Relaxed structures from a DFT study of Nb at the Σ5 (210)[001] symmetric tilt grain boundary in bcc Mo

They can include metastable forms and reference structures, such as a clean host or a free molecule. Learned potentials proposed many of the starting structures, and made any amorphous part.

A periodic cell (145 Mo and 1 Nb atoms), relaxed in r2SCAN with the first 21 atoms held:
146
Lattice="12.6031 0 0 0 7.0453 0 0 0 26.1918" pbc="T T T"
Mo 9.452 1.679 0
Mo 4.401 1.765 0.131
Mo 6.965 1.769 0.29
Mo 2.405 4.184 1.033
Mo 5.536 4.225 1.046
Mo 8.645 4.182 1.039
Mo 11.814 4.15 1.012
Mo 0.781 6.439 1.406
Mo 10.29 6.401 1.434
Mo 7.126 6.347 1.508
Mo 3.927 6.376 1.476
Mo 11.779 6.347 24.684
Mo 2.375 6.376 24.716
Mo 5.52 6.439 24.786
Mo 8.614 6.401 24.758
Mo 0.765 4.225 25.146
Mo 3.897 4.184 25.158
Mo 7.091 4.15 25.18
Mo 10.26 4.182 25.152
Mo 11.94 1.769 25.902
Mo 1.901 1.765 26.061
Mo 11.82 1.423 2.28
Mo 2.425 1.411 2.37
Mo 5.533 1.389 2.478
Mo 8.668 1.395 2.45
Mo 0.812 3.532 3.036
Mo 10.247 3.531 3.046
Mo 3.974 3.537 3.063
Mo 7.098 3.528 3.08
Mo 2.373 5.668 3.703
Mo 5.53 5.657 3.728
Mo 8.692 5.659 3.721
Mo 11.838 5.674 3.675
Mo 0.8 0.701 4.414
Mo 3.944 0.698 4.437
Mo 10.274 0.696 4.429
Mo 7.111 0.695 4.451
Mo 2.371 2.838 5.143
Mo 11.834 2.838 5.131
Mo 5.527 2.841 5.173
Mo 8.69 2.835 5.165
Mo 0.8 4.94 5.822
Mo 3.946 4.946 5.836
Mo 7.112 4.946 5.844
Mo 10.267 4.94 5.827
Mo 2.361 0.007 6.545
Mo 5.524 0.007 6.548
Mo 11.837 0.006 6.54
Mo 8.703 0.005 6.554
Mo 0.799 2.118 7.25
Mo 3.944 2.112 7.255
Mo 7.111 2.11 7.255
Mo 10.266 2.117 7.254
Mo 2.375 4.222 7.936
Mo 5.529 4.219 7.923
Mo 8.689 4.221 7.935
Mo 11.836 4.223 7.961
Mo 7.106 6.361 8.649
Mo 0.805 6.361 8.656
Mo 3.949 6.359 8.651
Mo 10.261 6.363 8.655
Mo 2.371 1.397 9.382
Mo 5.525 1.403 9.372
Mo 8.686 1.402 9.38
Mo 11.834 1.381 9.408
Mo 0.817 3.507 10.036
Mo 3.969 3.521 10.027
Mo 7.084 3.527 10.021
Mo 10.233 3.512 10.035
Mo 5.527 5.668 10.621
Mo 2.42 5.657 10.699
Mo 8.657 5.662 10.662
Nb 11.835 5.636 10.849
Mo 3.926 0.686 11.625
Mo 7.11 0.703 11.61
Mo 0.799 0.668 11.679
Mo 10.252 0.684 11.666
Mo 5.526 2.837 12.06
Mo 2.405 2.875 12.062
Mo 8.63 2.873 12.065
Mo 11.809 2.888 12.081
Mo 6.905 5.3 12.844
Mo 4.322 5.303 12.941
Mo 9.388 5.346 13.122
Mo 1.832 5.298 13.187
Mo 11.883 5.246 13.452
Mo 0.763 2.825 14.143
Mo 3.902 2.882 14.133
Mo 7.089 2.908 14.124
Mo 10.251 2.85 14.143
Mo 5.511 0.611 14.518
Mo 8.607 0.66 14.542
Mo 2.382 0.671 14.551
Mo 11.781 0.706 14.596
Mo 7.093 5.635 15.404
Mo 3.876 5.64 15.457
Mo 0.773 5.665 15.571
Mo 10.225 5.662 15.56
Mo 5.49 3.522 16.146
Mo 2.327 3.515 16.16
Mo 8.657 3.521 16.156
Mo 11.802 3.523 16.183
Mo 0.769 1.398 16.822
Mo 3.926 1.385 16.799
Mo 7.064 1.383 16.787
Mo 10.212 1.396 16.821
Mo 2.358 6.357 17.534
Mo 5.497 6.353 17.522
Mo 8.627 6.358 17.536
Mo 11.793 6.359 17.549
Mo 3.927 4.216 18.244
Mo 7.066 4.217 18.242
Mo 0.773 4.214 18.268
Mo 10.213 4.218 18.266
Mo 2.353 2.109 18.934
Mo 5.497 2.113 18.934
Mo 8.633 2.113 18.935
Mo 11.791 2.108 18.943
Mo 0.777 0.004 19.645
Mo 3.934 0.003 19.644
Mo 10.2 0.004 19.649
Mo 7.061 0.004 19.651
Mo 2.355 4.943 20.355
Mo 5.498 4.939 20.364
Mo 8.634 4.941 20.363
Mo 11.792 4.945 20.35
Mo 0.77 2.837 21.021
Mo 3.924 2.835 21.045
Mo 10.209 2.836 21.033
Mo 7.063 2.836 21.062
Mo 11.792 0.694 21.741
Mo 2.356 0.697 21.752
Mo 5.497 0.7 21.775
Mo 8.628 0.696 21.765
Mo 0.773 5.656 22.465
Mo 3.926 5.667 22.489
Mo 7.064 5.674 22.516
Mo 10.213 5.658 22.476
Mo 2.331 3.535 23.128
Mo 8.658 3.531 23.145
Mo 11.809 3.527 23.111
Mo 5.49 3.533 23.154
Mo 0.768 1.386 23.716
Mo 10.234 1.397 23.743
Mo 3.874 1.408 23.821
Mo 7.078 1.424 23.913

A slab (145 Mo and 1 Nb atoms), relaxed in r2SCAN with the first 21 atoms held:
146
Lattice="12.6031 0 0 0 7.0453 0 0 0 38.36" pbc="T T F"
Mo 2.376 6.385 17.696
Mo 5.518 6.445 17.735
Mo 8.611 6.407 17.716
Mo 11.773 6.369 17.674
Mo 0.765 4.234 18.107
Mo 3.894 4.19 18.112
Mo 7.087 4.167 18.13
Mo 10.257 4.192 18.113
Mo 11.947 1.785 18.876
Mo 1.913 1.766 19.008
Mo 9.458 1.677 19.153
Mo 4.397 1.759 19.28
Mo 6.964 1.787 19.431
Mo 2.398 4.194 20.187
Mo 5.528 4.236 20.19
Mo 8.638 4.195 20.188
Mo 11.805 4.174 20.171
Mo 0.776 6.447 20.563
Mo 3.915 6.391 20.597
Mo 7.118 6.372 20.633
Mo 10.282 6.41 20.575
Mo 5.479 4.862 6.5
Mo 8.654 4.86 6.496
Nb 0.768 2.801 7.067
Mo 3.983 2.853 7.12
Mo 7.067 2.872 7.056
Mo 10.151 2.856 7.117
Mo 2.353 0.767 7.713
Mo 5.501 0.785 7.715
Mo 8.635 0.785 7.71
Mo 11.785 0.768 7.71
Mo 7.067 5.641 8.32
Mo 3.929 5.668 8.326
Mo 10.207 5.67 8.321
Mo 0.767 5.754 8.409
Mo 5.497 3.526 9.122
Mo 8.638 3.525 9.118
Mo 2.347 3.558 9.061
Mo 11.79 3.559 9.056
Mo 0.768 1.439 9.773
Mo 3.903 1.413 9.779
Mo 7.067 1.4 9.785
Mo 10.234 1.413 9.772
Mo 5.478 6.349 10.501
Mo 8.657 6.349 10.495
Mo 2.332 6.354 10.466
Mo 11.806 6.355 10.462
Mo 0.767 4.246 11.176
Mo 3.908 4.25 11.185
Mo 7.067 4.251 11.216
Mo 10.228 4.251 11.176
Mo 2.347 2.128 11.892
Mo 5.497 2.126 11.918
Mo 8.637 2.126 11.913
Mo 11.792 2.127 11.887
Mo 0.77 0.021 12.572
Mo 3.926 0.022 12.602
Mo 7.065 0.028 12.626
Mo 10.209 0.021 12.589
Mo 2.346 4.963 13.306
Mo 5.496 4.953 13.331
Mo 8.637 4.955 13.324
Mo 11.793 4.964 13.296
Mo 7.067 2.85 14.025
Mo 0.768 2.859 13.959
Mo 3.92 2.855 13.996
Mo 10.215 2.857 13.975
Mo 2.351 0.713 14.714
Mo 5.496 0.71 14.738
Mo 8.632 0.708 14.726
Mo 11.792 0.712 14.699
Mo 0.769 5.676 15.41
Mo 3.924 5.681 15.44
Mo 10.213 5.675 15.426
Mo 7.065 5.685 15.468
Mo 5.486 3.544 16.114
Mo 8.659 3.546 16.105
Mo 2.324 3.555 16.085
Mo 11.808 3.551 16.071
Mo 0.764 1.407 16.666
Mo 10.239 1.412 16.699
Mo 3.874 1.421 16.769
Mo 7.082 1.431 16.861
Mo 11.807 1.436 21.444
Mo 2.417 1.423 21.524
Mo 5.529 1.41 21.633
Mo 8.655 1.415 21.605
Mo 0.802 3.543 22.18
Mo 3.968 3.557 22.212
Mo 7.088 3.55 22.226
Mo 10.234 3.552 22.196
Mo 11.829 5.688 22.836
Mo 2.368 5.683 22.859
Mo 5.521 5.678 22.888
Mo 8.68 5.679 22.877
Mo 0.795 0.712 23.564
Mo 3.939 0.713 23.582
Mo 7.102 0.715 23.604
Mo 10.263 0.711 23.569
Mo 2.369 2.857 24.297
Mo 5.522 2.864 24.341
Mo 8.679 2.86 24.326
Mo 11.828 2.855 24.279
Mo 0.795 4.949 24.959
Mo 3.942 4.965 24.992
Mo 7.101 4.963 24.993
Mo 10.257 4.96 24.981
Mo 2.364 0.03 25.695
Mo 5.521 0.027 25.722
Mo 8.682 0.026 25.715
Mo 11.832 0.03 25.681
Mo 0.796 2.136 26.387
Mo 3.942 2.125 26.401
Mo 7.101 2.133 26.417
Mo 10.257 2.124 26.395
Mo 2.371 4.256 27.1
Mo 5.529 4.256 27.125
Mo 8.672 4.255 27.118
Mo 11.826 4.254 27.092
Mo 0.796 6.349 27.771
Mo 7.1 6.347 27.824
Mo 3.958 6.353 27.829
Mo 10.241 6.352 27.822
Mo 2.376 1.41 28.536
Mo 5.535 1.427 28.535
Mo 8.666 1.426 28.53
Mo 11.822 1.409 28.531
Mo 0.798 3.534 29.182
Mo 3.951 3.529 29.197
Mo 10.248 3.528 29.192
Mo 7.1 3.571 29.246
Mo 2.378 5.658 29.972
Mo 5.527 5.701 29.957
Mo 8.673 5.7 29.953
Mo 11.82 5.656 29.968
Mo 0.797 0.772 30.572
Mo 3.967 0.806 30.61
Mo 7.099 0.769 30.575
Mo 10.231 0.806 30.604
Mo 5.474 2.875 31.192
Mo 8.726 2.874 31.19
Mo 2.351 2.886 31.272
Mo 11.846 2.884 31.269
Mo 3.909 4.895 31.801
Mo 10.29 4.896 31.797
Mo 0.795 4.779 31.854

A slab (145 Mo and 1 Nb atoms), relaxed in r2SCAN with the first 21 atoms held:
146
Lattice="12.6031 0 0 0 7.0453 0 0 0 38.36" pbc="T T F"
Mo 2.376 6.385 17.696
Mo 5.518 6.445 17.735
Mo 8.611 6.407 17.716
Mo 11.773 6.369 17.674
Mo 0.765 4.234 18.107
Mo 3.894 4.19 18.112
Mo 7.087 4.167 18.13
Mo 10.257 4.192 18.113
Mo 11.947 1.785 18.876
Mo 1.913 1.766 19.008
Mo 9.458 1.677 19.153
Mo 4.397 1.759 19.28
Mo 6.964 1.787 19.431
Mo 2.398 4.194 20.187
Mo 5.528 4.236 20.19
Mo 8.638 4.195 20.188
Mo 11.805 4.174 20.171
Mo 0.776 6.447 20.563
Mo 3.915 6.391 20.597
Mo 7.118 6.372 20.633
Mo 10.282 6.41 20.575
Mo 5.48 4.86 6.499
Mo 8.649 4.858 6.497
Mo 0.768 2.689 7.138
Mo 3.971 2.862 7.112
Mo 7.067 2.867 7.059
Mo 10.162 2.865 7.109
Mo 2.328 0.789 7.702
Mo 5.485 0.783 7.721
Mo 8.649 0.783 7.716
Mo 11.809 0.79 7.699
Mo 7.067 5.635 8.319
Mo 3.933 5.654 8.334
Mo 10.202 5.656 8.329
Mo 0.767 5.747 8.419
Mo 2.341 3.55 9.047
Mo 11.796 3.551 9.043
Mo 5.493 3.528 9.119
Mo 8.641 3.527 9.115
Mo 0.767 1.425 9.794
Mo 3.904 1.413 9.777
Mo 7.067 1.395 9.781
Mo 10.232 1.414 9.771
Mo 2.331 6.347 10.459
Mo 5.479 6.347 10.502
Mo 8.655 6.347 10.497
Mo 11.806 6.347 10.455
Mo 0.767 4.238 11.176
Mo 3.912 4.246 11.189
Mo 7.067 4.248 11.215
Mo 10.224 4.246 11.179
Mo 2.346 2.126 11.891
Mo 5.497 2.126 11.914
Mo 8.637 2.125 11.909
Mo 11.792 2.125 11.885
Mo 0.77 0.016 12.575
Mo 3.926 0.019 12.603
Mo 7.065 0.024 12.628
Mo 10.208 0.018 12.59
Mo 2.346 4.962 13.305
Mo 5.496 4.952 13.329
Mo 8.637 4.953 13.322
Mo 11.792 4.962 13.295
Mo 7.066 2.848 14.026
Mo 0.768 2.855 13.96
Mo 3.921 2.853 13.998
Mo 10.214 2.855 13.978
Mo 2.351 0.711 14.714
Mo 5.496 0.709 14.736
Mo 8.633 0.706 14.724
Mo 11.792 0.711 14.699
Mo 0.769 5.674 15.411
Mo 3.923 5.68 15.441
Mo 10.214 5.674 15.427
Mo 7.065 5.684 15.47
Mo 5.486 3.544 16.111
Mo 8.659 3.546 16.102
Mo 11.808 3.55 16.071
Mo 2.324 3.554 16.085
Mo 0.764 1.406 16.666
Mo 10.239 1.411 16.7
Mo 3.874 1.42 16.77
Mo 7.082 1.431 16.865
Mo 11.808 1.435 21.443
Mo 2.417 1.422 21.523
Mo 5.528 1.409 21.633
Mo 8.656 1.414 21.605
Mo 0.802 3.543 22.18
Mo 7.088 3.55 22.227
Mo 3.967 3.557 22.214
Mo 10.234 3.552 22.197
Mo 11.829 5.686 22.835
Mo 2.367 5.682 22.859
Mo 5.522 5.677 22.886
Mo 8.679 5.678 22.875
Mo 0.795 0.712 23.564
Mo 3.939 0.712 23.582
Mo 7.102 0.714 23.604
Mo 10.263 0.709 23.57
Mo 2.369 2.854 24.297
Mo 5.523 2.862 24.339
Mo 8.679 2.858 24.324
Mo 11.828 2.853 24.279
Mo 0.795 4.949 24.962
Mo 3.941 4.964 24.995
Mo 7.101 4.961 24.993
Mo 10.257 4.959 24.984
Mo 2.363 0.027 25.695
Mo 5.521 0.025 25.72
Mo 8.683 0.024 25.713
Mo 11.832 0.027 25.68
Mo 0.796 2.136 26.392
Mo 3.94 2.123 26.401
Mo 7.101 2.132 26.417
Mo 10.258 2.122 26.395
Mo 11.826 4.25 27.093
Mo 2.37 4.251 27.101
Mo 5.527 4.252 27.121
Mo 8.673 4.25 27.115
Mo 7.1 6.345 27.823
Mo 0.796 6.351 27.777
Mo 3.954 6.353 27.833
Mo 10.244 6.351 27.826
Mo 2.374 1.411 28.533
Mo 5.534 1.426 28.535
Mo 8.667 1.425 28.53
Mo 11.823 1.41 28.527
Mo 0.797 3.544 29.203
Mo 3.949 3.528 29.192
Mo 10.249 3.527 29.187
Mo 7.099 3.569 29.238
Mo 8.669 5.687 29.95
Mo 2.383 5.654 29.967
Mo 5.529 5.688 29.953
Mo 11.815 5.652 29.963
Mo 0.797 0.765 30.58
Mo 3.964 0.823 30.614
Mo 7.099 0.782 30.568
Mo 10.233 0.822 30.608
Mo 5.492 2.863 31.203
Mo 8.707 2.861 31.201
Mo 2.369 2.858 31.267
Mo 11.828 2.855 31.264
Mo 3.935 4.872 31.795
Mo 10.264 4.872 31.792
Nb 0.794 4.871 31.932

A slab (145 Mo and 1 Nb atoms), relaxed in r2SCAN with the first 21 atoms held:
146
Lattice="12.6031 0 0 0 7.0453 0 0 0 38.36" pbc="T T F"
Mo 2.376 6.385 17.696
Mo 5.518 6.445 17.735
Mo 8.611 6.407 17.716
Mo 11.773 6.369 17.674
Mo 0.765 4.234 18.107
Mo 3.894 4.19 18.112
Mo 7.087 4.167 18.13
Mo 10.257 4.192 18.113
Mo 11.947 1.785 18.876
Mo 1.913 1.766 19.008
Mo 9.458 1.677 19.153
Mo 4.397 1.759 19.28
Mo 6.964 1.787 19.431
Mo 2.398 4.194 20.187
Mo 5.528 4.236 20.19
Mo 8.638 4.195 20.188
Mo 11.805 4.174 20.171
Mo 0.776 6.447 20.563
Mo 3.915 6.391 20.597
Mo 7.118 6.372 20.633
Mo 10.282 6.41 20.575
Mo 5.431 4.894 6.499
Mo 8.699 4.893 6.496
Nb 7.066 2.84 6.928
Mo 0.767 2.677 7.135
Mo 3.95 2.867 7.118
Mo 10.182 2.869 7.114
Mo 2.32 0.787 7.704
Mo 5.455 0.768 7.73
Mo 8.678 0.767 7.725
Mo 11.816 0.789 7.701
Mo 3.927 5.647 8.336
Mo 7.066 5.614 8.312
Mo 10.206 5.649 8.331
Mo 0.766 5.749 8.43
Mo 2.334 3.547 9.057
Mo 5.49 3.529 9.116
Mo 8.643 3.528 9.111
Mo 11.8 3.548 9.053
Mo 0.766 1.424 9.798
Mo 3.903 1.412 9.779
Mo 7.066 1.401 9.762
Mo 10.231 1.412 9.772
Mo 2.331 6.345 10.467
Mo 5.479 6.348 10.504
Mo 8.654 6.348 10.498
Mo 11.805 6.346 10.463
Mo 0.766 4.233 11.181
Mo 3.916 4.243 11.185
Mo 7.066 4.246 11.209
Mo 10.218 4.243 11.176
Mo 2.347 2.124 11.896
Mo 5.498 2.123 11.914
Mo 8.634 2.123 11.909
Mo 11.79 2.124 11.89
Mo 0.769 0.014 12.577
Mo 3.927 0.016 12.602
Mo 7.065 0.022 12.622
Mo 10.206 0.015 12.589
Mo 5.497 4.949 13.327
Mo 2.346 4.96 13.31
Mo 8.635 4.95 13.32
Mo 11.792 4.961 13.3
Mo 7.066 2.846 14.024
Mo 0.767 2.853 13.962
Mo 3.922 2.852 13.996
Mo 10.212 2.853 13.975
Mo 2.351 0.711 14.716
Mo 5.496 0.707 14.736
Mo 8.632 0.704 14.724
Mo 11.791 0.71 14.701
Mo 0.769 5.672 15.41
Mo 3.923 5.678 15.441
Mo 10.214 5.672 15.426
Mo 7.065 5.683 15.467
Mo 5.485 3.543 16.111
Mo 8.659 3.545 16.102
Mo 11.807 3.549 16.073
Mo 2.324 3.553 16.088
Mo 0.763 1.405 16.666
Mo 10.239 1.41 16.699
Mo 3.875 1.42 16.769
Mo 7.082 1.431 16.865
Mo 11.807 1.434 21.443
Mo 2.417 1.421 21.523
Mo 5.528 1.409 21.633
Mo 8.655 1.414 21.605
Mo 0.802 3.541 22.179
Mo 7.088 3.548 22.226
Mo 3.967 3.555 22.212
Mo 10.234 3.55 22.195
Mo 11.829 5.685 22.835
Mo 2.368 5.681 22.859
Mo 5.521 5.675 22.887
Mo 8.68 5.677 22.877
Mo 0.795 0.709 23.564
Mo 3.939 0.71 23.581
Mo 7.102 0.712 23.604
Mo 10.263 0.708 23.568
Mo 2.369 2.853 24.296
Mo 5.522 2.861 24.341
Mo 8.679 2.857 24.326
Mo 11.828 2.852 24.278
Mo 0.795 4.945 24.959
Mo 3.942 4.961 24.992
Mo 7.101 4.959 24.992
Mo 10.257 4.956 24.981
Mo 2.364 0.026 25.695
Mo 5.521 0.023 25.722
Mo 8.682 0.022 25.714
Mo 11.831 0.026 25.68
Mo 0.796 2.131 26.387
Mo 3.941 2.12 26.401
Mo 7.101 2.129 26.417
Mo 10.257 2.119 26.394
Mo 8.672 4.25 27.118
Mo 11.826 4.249 27.092
Mo 2.371 4.251 27.099
Mo 5.529 4.251 27.125
Mo 0.796 6.344 27.771
Mo 3.957 6.348 27.829
Mo 7.1 6.342 27.823
Mo 10.241 6.346 27.821
Mo 2.375 1.404 28.536
Mo 5.535 1.421 28.535
Mo 8.666 1.421 28.529
Mo 11.822 1.403 28.531
Mo 0.797 3.528 29.182
Mo 3.95 3.522 29.197
Mo 10.248 3.522 29.192
Mo 7.099 3.565 29.246
Mo 11.82 5.65 29.967
Mo 2.378 5.651 29.971
Mo 5.526 5.695 29.957
Mo 8.672 5.694 29.953
Mo 0.797 0.766 30.571
Mo 3.967 0.8 30.609
Mo 7.099 0.762 30.574
Mo 10.23 0.799 30.604
Mo 5.473 2.869 31.192
Mo 8.726 2.868 31.189
Mo 2.351 2.88 31.272
Mo 11.846 2.877 31.269
Mo 3.909 4.888 31.8
Mo 10.29 4.888 31.796
Mo 0.795 4.771 31.854

A slab (145 Mo and 1 Nb atoms), relaxed in r2SCAN with the first 21 atoms held:
146
Lattice="12.6031 0 0 0 7.0453 0 0 0 38.36" pbc="T T F"
Mo 2.376 6.385 17.696
Mo 5.518 6.445 17.735
Mo 8.611 6.407 17.716
Mo 11.773 6.369 17.674
Mo 0.765 4.234 18.107
Mo 3.894 4.19 18.112
Mo 7.087 4.167 18.13
Mo 10.257 4.192 18.113
Mo 11.947 1.785 18.876
Mo 1.913 1.766 19.008
Mo 9.458 1.677 19.153
Mo 4.397 1.759 19.28
Mo 6.964 1.787 19.431
Mo 2.398 4.194 20.187
Mo 5.528 4.236 20.19
Mo 8.638 4.195 20.188
Mo 11.805 4.174 20.171
Mo 0.776 6.447 20.563
Mo 3.915 6.391 20.597
Mo 7.118 6.372 20.633
Mo 10.282 6.41 20.575
Mo 5.487 4.861 6.499
Mo 8.64 4.894 6.502
Mo 0.809 2.749 7.143
Mo 3.98 2.872 7.111
Mo 7.059 2.876 7.061
Mo 10.141 2.9 7.102
Nb 11.802 0.755 7.567
Mo 2.338 0.791 7.721
Mo 5.491 0.793 7.721
Mo 8.638 0.795 7.716
Mo 7.066 5.644 8.328
Mo 3.94 5.659 8.34
Mo 0.8 5.728 8.418
Mo 10.19 5.661 8.351
Mo 11.801 3.536 9.039
Mo 2.345 3.557 9.047
Mo 5.494 3.536 9.125
Mo 8.641 3.534 9.114
Mo 0.775 1.428 9.794
Mo 3.911 1.419 9.783
Mo 7.065 1.401 9.787
Mo 10.228 1.423 9.768
Mo 11.809 6.36 10.435
Mo 2.336 6.35 10.463
Mo 5.481 6.354 10.507
Mo 8.654 6.352 10.502
Mo 0.767 4.242 11.18
Mo 3.913 4.251 11.195
Mo 7.07 4.253 11.221
Mo 10.228 4.253 11.181
Mo 2.344 2.13 11.886
Mo 5.498 2.13 11.917
Mo 8.641 2.13 11.905
Mo 11.792 2.128 11.882
Mo 0.77 0.017 12.575
Mo 3.927 0.024 12.607
Mo 7.068 0.029 12.631
Mo 10.211 0.022 12.589
Mo 2.346 4.963 13.305
Mo 5.497 4.956 13.33
Mo 8.64 4.954 13.322
Mo 11.794 4.964 13.291
Mo 0.768 2.856 13.959
Mo 3.922 2.856 14.003
Mo 7.069 2.852 14.031
Mo 10.217 2.856 13.976
Mo 2.35 0.714 14.71
Mo 5.496 0.711 14.737
Mo 8.634 0.709 14.721
Mo 11.793 0.712 14.698
Mo 0.769 5.675 15.411
Mo 3.923 5.684 15.444
Mo 10.215 5.675 15.427
Mo 7.066 5.688 15.473
Mo 5.486 3.546 16.11
Mo 8.66 3.547 16.103
Mo 2.324 3.555 16.085
Mo 11.808 3.551 16.069
Mo 0.764 1.407 16.666
Mo 10.239 1.411 16.7
Mo 3.875 1.421 16.773
Mo 7.082 1.433 16.868
Mo 11.807 1.435 21.444
Mo 2.418 1.422 21.523
Mo 5.528 1.409 21.633
Mo 8.655 1.414 21.605
Mo 0.802 3.542 22.18
Mo 7.088 3.549 22.226
Mo 3.968 3.556 22.212
Mo 10.234 3.551 22.196
Mo 11.829 5.686 22.835
Mo 2.368 5.682 22.859
Mo 5.521 5.676 22.888
Mo 8.68 5.677 22.877
Mo 0.795 0.711 23.564
Mo 3.939 0.712 23.582
Mo 7.102 0.714 23.604
Mo 10.263 0.709 23.569
Mo 2.369 2.855 24.297
Mo 5.522 2.863 24.341
Mo 8.679 2.859 24.326
Mo 11.828 2.854 24.279
Mo 0.795 4.947 24.959
Mo 3.942 4.963 24.992
Mo 7.101 4.962 24.993
Mo 10.257 4.958 24.981
Mo 2.364 0.028 25.695
Mo 5.521 0.025 25.722
Mo 8.682 0.024 25.714
Mo 11.832 0.028 25.68
Mo 0.796 2.134 26.387
Mo 3.942 2.123 26.401
Mo 7.101 2.131 26.417
Mo 10.257 2.122 26.395
Mo 2.371 4.254 27.099
Mo 5.529 4.254 27.125
Mo 8.672 4.253 27.118
Mo 11.826 4.252 27.092
Mo 0.796 6.347 27.771
Mo 7.101 6.345 27.824
Mo 10.241 6.349 27.822
Mo 3.958 6.351 27.829
Mo 2.376 1.408 28.536
Mo 5.535 1.425 28.535
Mo 8.666 1.424 28.53
Mo 11.822 1.407 28.531
Mo 0.798 3.532 29.182
Mo 3.951 3.526 29.197
Mo 10.248 3.526 29.192
Mo 7.1 3.568 29.246
Mo 2.378 5.655 29.972
Mo 5.527 5.698 29.957
Mo 8.673 5.697 29.953
Mo 11.82 5.654 29.968
Mo 0.797 0.77 30.572
Mo 3.967 0.804 30.61
Mo 7.1 0.766 30.574
Mo 10.231 0.803 30.604
Mo 5.474 2.873 31.192
Mo 8.726 2.872 31.189
Mo 2.351 2.884 31.272
Mo 11.846 2.881 31.269
Mo 3.909 4.891 31.801
Mo 10.29 4.892 31.797
Mo 0.795 4.776 31.854

A slab (146 Mo and 1 Nb atoms), relaxed in r2SCAN with the first 21 atoms held:
147
Lattice="12.6031 0 0 0 7.0453 0 0 0 38.36" pbc="T T F"
Mo 2.376 6.385 17.696
Mo 5.518 6.445 17.735
Mo 8.611 6.407 17.716
Mo 11.773 6.369 17.674
Mo 0.765 4.234 18.107
Mo 3.894 4.19 18.112
Mo 7.087 4.167 18.13
Mo 10.257 4.192 18.113
Mo 11.947 1.785 18.876
Mo 1.913 1.766 19.008
Mo 9.458 1.677 19.153
Mo 4.397 1.759 19.28
Mo 6.964 1.787 19.431
Mo 2.398 4.194 20.187
Mo 5.528 4.236 20.19
Mo 8.638 4.195 20.188
Mo 11.805 4.174 20.171
Mo 0.776 6.447 20.563
Mo 3.915 6.391 20.597
Mo 7.118 6.372 20.633
Mo 10.282 6.41 20.575
Mo 5.492 4.769 6.445
Nb 2.396 4.983 6.405
Mo 8.612 4.902 6.502
Mo 3.946 2.874 7.029
Mo 7.066 2.892 7.023
Mo 0.804 2.847 7.108
Mo 10.178 2.874 7.106
Mo 2.33 0.802 7.688
Mo 5.502 0.791 7.724
Mo 8.675 0.815 7.697
Mo 11.808 0.79 7.725
Mo 3.93 5.666 8.342
Mo 7.086 5.66 8.331
Mo 10.225 5.7 8.346
Mo 0.773 5.709 8.369
Mo 2.345 3.547 9.08
Mo 5.502 3.54 9.116
Mo 8.652 3.536 9.109
Mo 11.799 3.575 9.054
Mo 0.763 1.439 9.772
Mo 3.922 1.42 9.767
Mo 7.075 1.415 9.764
Mo 10.234 1.433 9.771
Mo 2.34 6.362 10.474
Mo 5.497 6.355 10.524
Mo 8.658 6.356 10.475
Mo 11.801 6.354 10.475
Mo 0.767 4.259 11.181
Mo 3.924 4.258 11.199
Mo 7.073 4.257 11.207
Mo 10.227 4.258 11.182
Mo 2.355 2.132 11.896
Mo 5.499 2.14 11.909
Mo 8.642 2.129 11.903
Mo 11.798 2.138 11.882
Mo 0.773 0.031 12.578
Mo 3.932 0.033 12.604
Mo 7.067 0.033 12.618
Mo 10.216 0.029 12.588
Mo 2.353 4.969 13.306
Mo 5.499 4.952 13.337
Mo 8.641 4.963 13.317
Mo 11.797 4.967 13.306
Mo 0.771 2.866 13.96
Mo 3.924 2.859 14.001
Mo 7.069 2.857 14.022
Mo 10.217 2.863 13.976
Mo 2.353 0.716 14.716
Mo 5.499 0.714 14.733
Mo 8.634 0.714 14.729
Mo 11.794 0.718 14.697
Mo 0.771 5.679 15.413
Mo 3.926 5.684 15.44
Mo 10.215 5.681 15.425
Mo 7.069 5.69 15.466
Mo 5.49 3.545 16.116
Mo 2.325 3.558 16.085
Mo 8.661 3.553 16.102
Mo 11.808 3.552 16.073
Mo 0.764 1.408 16.667
Mo 10.241 1.416 16.697
Mo 3.876 1.421 16.77
Mo 7.086 1.436 16.861
Mo 11.806 1.434 21.444
Mo 2.417 1.421 21.524
Mo 5.528 1.408 21.633
Mo 8.655 1.413 21.605
Mo 0.802 3.54 22.18
Mo 7.088 3.548 22.226
Mo 10.233 3.55 22.194
Mo 3.967 3.554 22.212
Mo 11.829 5.685 22.836
Mo 2.368 5.68 22.859
Mo 5.521 5.674 22.888
Mo 8.68 5.676 22.877
Mo 0.795 0.708 23.564
Mo 3.939 0.709 23.582
Mo 7.102 0.711 23.604
Mo 10.263 0.707 23.569
Mo 2.369 2.852 24.297
Mo 5.522 2.86 24.341
Mo 8.679 2.855 24.326
Mo 11.828 2.85 24.279
Mo 0.795 4.943 24.959
Mo 3.942 4.96 24.992
Mo 7.101 4.958 24.993
Mo 10.257 4.955 24.981
Mo 2.364 0.024 25.695
Mo 5.521 0.022 25.722
Mo 8.682 0.02 25.715
Mo 11.831 0.024 25.681
Mo 0.796 2.13 26.387
Mo 3.941 2.119 26.401
Mo 7.101 2.127 26.417
Mo 10.257 2.118 26.395
Mo 2.371 4.249 27.1
Mo 5.529 4.249 27.125
Mo 8.672 4.248 27.119
Mo 11.826 4.247 27.092
Mo 0.796 6.342 27.772
Mo 3.957 6.346 27.829
Mo 7.1 6.34 27.824
Mo 10.241 6.344 27.822
Mo 2.375 1.402 28.537
Mo 5.535 1.42 28.535
Mo 8.666 1.419 28.53
Mo 11.822 1.401 28.531
Mo 0.798 3.526 29.183
Mo 3.95 3.521 29.198
Mo 10.248 3.52 29.192
Mo 7.099 3.563 29.246
Mo 2.378 5.649 29.972
Mo 11.82 5.648 29.968
Mo 5.526 5.692 29.958
Mo 8.673 5.691 29.954
Mo 0.797 0.764 30.572
Mo 3.967 0.798 30.61
Mo 7.099 0.761 30.575
Mo 10.231 0.797 30.605
Mo 5.473 2.867 31.193
Mo 8.726 2.866 31.19
Mo 2.351 2.877 31.272
Mo 11.846 2.875 31.269
Mo 3.909 4.885 31.801
Mo 10.289 4.886 31.797
Mo 0.795 4.77 31.854
